Relaxed structures from a DFT study of these cases:
- MoCl5 adsorbed on a full inhibitor layer of butanethiol (bound by BuSH → C4H9S* + ½ H2; 5.9 per nm²) on bare Mo(110)
- the reaction MoCl5 → MoCl4* + Cl* at a full inhibitor layer of butanethiol (bound by BuSH → C4H9S* + ½ H2; 5.9 per nm²) on bare Mo(110)
- the reaction [C4H9S]* + MoCl5 → Cl* + [C4H9S]MoCl4* at a full inhibitor layer of butanethiol (bound by BuSH → C4H9S* + ½ H2; 5.9 per nm²) on bare Mo(110)
- the reaction MoCl5 → MoCl5* (between the inhibitors) at a full inhibitor layer of butanethiol (bound by BuSH → C4H9S* + ½ H2; 5.9 per nm²) on bare Mo(110)
- MoCl5 adsorbed on a full inhibitor layer of butanethiol (bound by BuSH → C4H9S* + ½ H2; 5.9 per nm²), less one molecule per cell, on bare Mo(110)
- the reaction [C4H9S]* + MoCl5 → Cl* + [C4H9S]MoCl4* at a full inhibitor layer of butanethiol (bound by BuSH → C4H9S* + ½ H2; 5.9 per nm²), less one molecule per cell, on bare Mo(110)
- the reaction MoCl5 → MoCl5* (between the inhibitors) at a full inhibitor layer of butanethiol (bound by BuSH → C4H9S* + ½ H2; 5.9 per nm²), less one molecule per cell, on bare Mo(110)

They can include metastable forms and reference structures, such as a clean host or a free molecule. Learned potentials proposed many of the starting structures, and made any amorphous part.

A slab (C32Cl5H72Mo89S8), relaxed in r2SCAN+rVV10 with the first 44 atoms held:
206
Lattice="12.9631 0 0 -6.1003 11.8623 0 0 0 30" pbc="T T F"
Mo 6.482 0 6
Mo 9.15 0.539 6
Mo 11.819 1.078 6
Mo 1.525 1.618 6
Mo 4.194 2.157 6
Mo 6.863 2.696 6
Mo 9.532 3.235 6
Mo -0.762 3.774 6
Mo 1.906 4.314 6
Mo 4.575 4.853 6
Mo 7.244 5.392 6
Mo -3.05 5.931 6
Mo -0.381 6.47 6
Mo 2.288 7.01 6
Mo 4.957 7.549 6
Mo 7.625 8.088 6
Mo -2.669 8.627 6
Mo 0 9.166 6
Mo 2.669 9.706 6
Mo 5.338 10.245 6
Mo -4.957 10.784 6
Mo -2.288 11.323 6
Mo 0 0 8.223
Mo 2.669 0.539 8.223
Mo 5.338 1.078 8.223
Mo 8.007 1.618 8.223
Mo 10.676 2.157 8.223
Mo 0.381 2.696 8.223
Mo 3.05 3.235 8.223
Mo 5.719 3.774 8.223
Mo 8.388 4.314 8.223
Mo -1.906 4.853 8.223
Mo 0.763 5.392 8.223
Mo 3.431 5.931 8.223
Mo 6.1 6.47 8.223
Mo 8.769 7.01 8.223
Mo -1.525 7.549 8.223
Mo 1.144 8.088 8.223
Mo 3.813 8.627 8.223
Mo 6.482 9.166 8.223
Mo -3.813 9.706 8.223
Mo -1.144 10.245 8.223
Mo 1.525 10.784 8.223
Mo 4.194 11.323 8.223
Mo 6.472 0.024 10.42
Mo 11.805 1.072 10.44
Mo 4.168 2.147 10.419
Mo 6.875 2.723 10.427
Mo 1.925 4.335 10.399
Mo -0.375 6.451 10.448
Mo 2.293 7.015 10.443
Mo 4.956 7.567 10.444
Mo 7.618 8.113 10.442
Mo 0.007 9.144 10.45
Mo 2.669 9.737 10.446
Mo 5.348 10.264 10.447
Mo -4.952 10.762 10.448
Mo 9.151 0.554 10.471
Mo 1.511 1.612 10.478
Mo 9.526 3.247 10.497
Mo -0.774 3.763 10.507
Mo 4.575 4.868 10.461
Mo 7.244 5.405 10.47
Mo 9.892 5.899 10.473
Mo -2.641 8.597 10.455
Mo -2.307 11.297 10.456
Mo 0.465 2.747 12.532
Mo 5.663 3.695 12.499
Mo -1.102 10.32 12.54
Mo 2.709 0.584 12.632
Mo 5.333 1.036 12.631
Mo 7.932 1.6 12.566
Mo 3.073 3.241 12.649
Mo 0.853 5.478 12.648
Mo 3.39 5.895 12.603
Mo 8.782 6.984 12.551
Mo 1.084 8.073 12.594
Mo 3.873 8.609 12.564
Mo 6.469 9.102 12.588
Mo 1.544 10.774 12.637
Mo 6.864 11.836 12.647
Mo -1.778 4.876 12.664
Mo 6.189 6.424 12.726
Mo -1.53 7.561 12.694
Mo 4.199 11.232 12.71
Mo 10.578 2.074 12.792
Mo -3.759 9.692 12.802
Mo 8.528 4.295 13.119
Cl -0.55 1.609 14.444
S 6.546 4.705 14.436
S 7.549 10.319 14.417
S 4.339 7.187 14.467
S -2.041 9.273 14.478
S 9.576 6.113 14.611
S 3.243 1.96 14.684
S -0.202 4.767 14.662
Cl 1.431 9.351 14.722
Mo 8.671 0.353 14.777
S 9.314 2.619 14.776
Cl 6.328 1.133 14.905
Cl 4.507 10.903 15.141
H 2.324 7.069 15.718
H 0.184 6.906 15.783
H 8.577 7.967 15.755
H -1.725 3.433 15.957
H 4.973 3.975 16.044
C 3.359 6.913 16.021
H -2.187 11.089 16.004
H 0.166 0.066 16.083
H 1.227 2.062 16.109
C -0.279 5.962 16.075
H 7.663 6.497 16.078
C 8.667 6.923 16.06
C -5.379 10.995 16.145
C 2.26 2.397 16.197
H 2.252 3.49 16.209
C 5.897 4.549 16.162
H -1.343 6.14 16.22
C -2.121 10.012 16.182
C 10.233 3.186 16.304
H 3.489 5.864 16.293
H -4.329 11.234 16.302
H 5.656 5.57 16.467
H 9.73 4.112 16.571
H -3.071 9.648 16.584
H 3.768 8.889 16.74
H 7.056 2.866 16.832
H -0.053 10.103 16.767
H 10.634 1.232 17.104
C 6.841 3.891 17.144
C 3.779 7.865 17.122
C -0.988 9.674 17.125
Cl 2.016 11.645 17.112
H 7.793 4.43 17.166
H -0.85 8.589 17.181
H 7.36 9.106 17.177
H 5.926 10.108 17.176
H 0.136 4.261 17.317
C 0.343 5.336 17.317
H 1.432 5.431 17.282
H -2.618 7.313 17.342
C 7.015 10.138 17.253
H 2.829 0.739 17.446
C 2.949 1.827 17.424
H 4.03 2.002 17.354
C 10.235 2.195 17.44
C 9.403 6.758 17.377
H 4.81 7.649 17.434
H 9.681 5.708 17.518
H 9.214 1.992 17.762
H 1.831 8.052 17.978
H -0.862 2.787 18.334
C 2.835 7.771 18.315
H -1.416 11.325 18.426
H 5.244 3.433 18.514
C 6.24 3.887 18.549
C -1.298 10.239 18.513
C 11.051 2.688 18.63
H -1.281 5.809 18.626
C -0.196 5.942 18.608
H 7.607 6.773 18.572
H -0.024 7.022 18.605
C 8.614 7.206 18.604
H 8.486 8.289 18.575
C 7.422 10.748 18.597
H -5.73 11.829 18.565
C 2.417 2.416 18.725
H 2.602 3.496 18.733
H 2.775 6.731 18.654
H -4.457 10.641 18.728
H 1.327 2.298 18.76
H 10.721 3.694 18.918
H 6.091 4.921 18.886
H -2.264 9.848 18.862
H 3.302 9.709 19.146
H 7.224 2.085 19.236
H 0.751 10.303 19.194
H 11.245 0.735 19.541
C 7.115 3.13 19.539
C 3.255 8.666 19.47
C -0.215 9.932 19.538
H 8.118 3.566 19.583
H -0.123 8.856 19.708
H 5.611 10.32 19.698
C 10.936 1.745 19.819
H 4.239 8.379 19.848
H 6.836 9.067 19.844
C 6.684 10.147 19.784
H 4.129 1.863 19.941
H 0.207 4.257 19.914
C 0.399 5.332 19.87
H 1.481 5.475 19.913
C 9.305 6.828 19.908
H 2.807 0.7 19.991
C 3.04 1.768 19.955
H 9.445 5.747 19.983
H -2.672 7.295 19.976
H 9.903 1.681 20.168
H 2.546 8.605 20.299
H 6.696 3.154 20.546
H -0.439 10.4 20.499
H 11.558 2.071 20.655
H 7.022 10.587 20.724
H -0.031 5.785 20.766
H 8.724 7.151 20.774
H 2.674 2.223 20.877

A slab (C28ClH63Mo88S7), relaxed in r2SCAN+rVV10 with the first 44 atoms held:
187
Lattice="12.9631 0 0 -6.1003 11.8623 0 0 0 30" pbc="T T F"
Mo 6.482 0 6
Mo 9.15 0.539 6
Mo 11.819 1.078 6
Mo 1.525 1.618 6
Mo 4.194 2.157 6
Mo 6.863 2.696 6
Mo 9.532 3.235 6
Mo -0.762 3.774 6
Mo 1.906 4.314 6
Mo 4.575 4.853 6
Mo 7.244 5.392 6
Mo -3.05 5.931 6
Mo -0.381 6.47 6
Mo 2.288 7.01 6
Mo 4.957 7.549 6
Mo 7.625 8.088 6
Mo -2.669 8.627 6
Mo 0 9.166 6
Mo 2.669 9.706 6
Mo 5.338 10.245 6
Mo -4.957 10.784 6
Mo -2.288 11.323 6
Mo 0 0 8.223
Mo 2.669 0.539 8.223
Mo 5.338 1.078 8.223
Mo 8.007 1.618 8.223
Mo 10.676 2.157 8.223
Mo 0.381 2.696 8.223
Mo 3.05 3.235 8.223
Mo 5.719 3.774 8.223
Mo 8.388 4.314 8.223
Mo -1.906 4.853 8.223
Mo 0.763 5.392 8.223
Mo 3.431 5.931 8.223
Mo 6.1 6.47 8.223
Mo 8.769 7.01 8.223
Mo -1.525 7.549 8.223
Mo 1.144 8.088 8.223
Mo 3.813 8.627 8.223
Mo 6.482 9.166 8.223
Mo -3.813 9.706 8.223
Mo -1.144 10.245 8.223
Mo 1.525 10.784 8.223
Mo 4.194 11.323 8.223
Mo 11.818 1.099 10.441
Mo 1.539 1.593 10.442
Mo -0.751 3.77 10.446
Mo 1.894 4.331 10.417
Mo 4.565 4.862 10.44
Mo 9.901 5.925 10.423
Mo 7.609 8.127 10.41
Mo 2.674 9.718 10.435
Mo 0.403 11.861 10.407
Mo 9.156 0.555 10.468
Mo 4.2 2.155 10.451
Mo 6.878 2.699 10.486
Mo 9.541 3.262 10.471
Mo 7.244 5.371 10.453
Mo -0.402 6.444 10.483
Mo 2.28 7.02 10.477
Mo 4.953 7.555 10.451
Mo -2.642 8.622 10.463
Mo -0.004 9.138 10.475
Mo 5.324 10.272 10.494
Mo -4.956 10.779 10.475
Mo -2.291 11.305 10.479
Mo 8.698 6.996 12.479
Mo 2.652 0.551 12.62
Mo 5.351 1.078 12.647
Mo 7.992 1.593 12.575
Mo 10.699 2.116 12.592
Mo 0.423 2.699 12.563
Mo 3.103 3.278 12.58
Mo 3.411 5.909 12.609
Mo 6.088 6.501 12.613
Mo 1.122 8.104 12.591
Mo 6.429 9.118 12.597
Mo -1.029 10.332 12.591
Mo 1.541 10.781 12.587
Mo 4.132 11.257 12.628
Mo 0.021 0.061 12.722
Mo 5.771 3.77 12.665
Mo -1.865 4.759 12.683
Mo 0.832 5.478 12.657
Mo 3.789 8.659 12.691
Mo 8.393 4.331 12.78
Mo -1.603 7.531 12.75
Mo -3.777 9.693 12.771
S 3.746 1.853 14.384
S -0.227 4.141 14.382
S 9.764 6.075 14.381
S -1.953 9.21 14.449
S 7.518 10.264 14.386
S 4.607 7.084 14.495
Cl 11.175 0.649 14.616
S 6.941 4.089 14.809
H 8.226 1.275 14.888
H 4.079 4.932 15.428
H 5.967 2.101 15.72
C 3.962 5.942 15.832
H 7.917 6.413 15.813
H -3.933 7.799 15.822
H 0.737 8.946 15.797
C 8.048 1.644 15.919
C 6.899 2.624 15.946
H 2.898 6.16 15.938
C 8.96 6.714 15.943
H 3.01 10.855 15.926
H 1.993 1.845 15.964
H -0.193 7.473 15.969
C 3.075 1.838 16.111
C -0.769 4.327 16.137
H 8.985 2.122 16.224
H -1.755 3.857 16.185
C -1.342 9.274 16.202
C 7.51 10.495 16.215
H -0.89 5.404 16.262
C -0.068 8.482 16.383
H 5.443 9.944 16.435
H -1.194 10.325 16.444
H -5.546 11.576 16.358
H -2.836 11.602 16.38
H 0.754 11.79 16.354
H 3.373 2.79 16.559
H -4.465 10.178 16.561
C 7.73 0.427 16.788
H 6.576 8.664 16.832
H -2.151 8.876 16.822
C 3.541 0.652 16.917
H 6.81 3.067 16.944
H 5.807 6.044 16.907
C 6.403 9.742 16.922
C 2.772 11.29 16.901
H 4.635 0.656 16.983
H 0.226 2.659 17.049
H 1.199 4.124 16.98
C 4.735 6.113 17.125
C 0.184 3.749 17.159
H 9.41 5.152 17.342
C 9.516 6.24 17.264
H -2.377 6.461 17.339
H 3.68 11.766 17.282
H 4.554 7.108 17.541
H 2.427 8.038 17.499
H 2.509 10.474 17.578
H 4.629 4.061 17.736
H 1.467 6.577 17.706
H 7.434 0.77 17.788
C 0.326 8.408 17.856
C 4.362 5.041 18.146
C 1.599 7.602 18.063
H 0.455 9.423 18.248
H 1.854 0.61 18.253
C 2.948 0.633 18.323
H 3.274 5.033 18.282
H 7.708 6.745 18.319
C 8.785 6.916 18.423
H -4.038 8.002 18.351
H -0.497 7.963 18.43
C 6.349 10.158 18.391
H 6.074 11.218 18.445
C -0.26 4.107 18.576
H -1.294 3.773 18.725
H -0.276 5.198 18.68
H -2.946 10.364 18.669
H 3.199 1.569 18.835
H 4.37 9.361 18.777
H 7.352 10.08 18.829
H 1.888 7.556 19.116
C -2.664 11.308 19.142
H 5.688 8.282 19.238
C 5.373 9.327 19.211
H -1.574 11.315 19.229
H 6.134 5.238 19.382
H 1.676 3.809 19.51
C 5.046 5.234 19.492
H 0.612 2.408 19.602
C 0.636 3.499 19.646
C 9.262 6.421 19.782
H 9.087 5.348 19.888
H 4.756 6.184 19.947
H -2.629 6.593 19.908
H 4.787 4.436 20.192
H 5.307 9.684 20.24
H -3.082 11.314 20.15
H 0.326 3.801 20.648
H 8.742 6.928 20.597
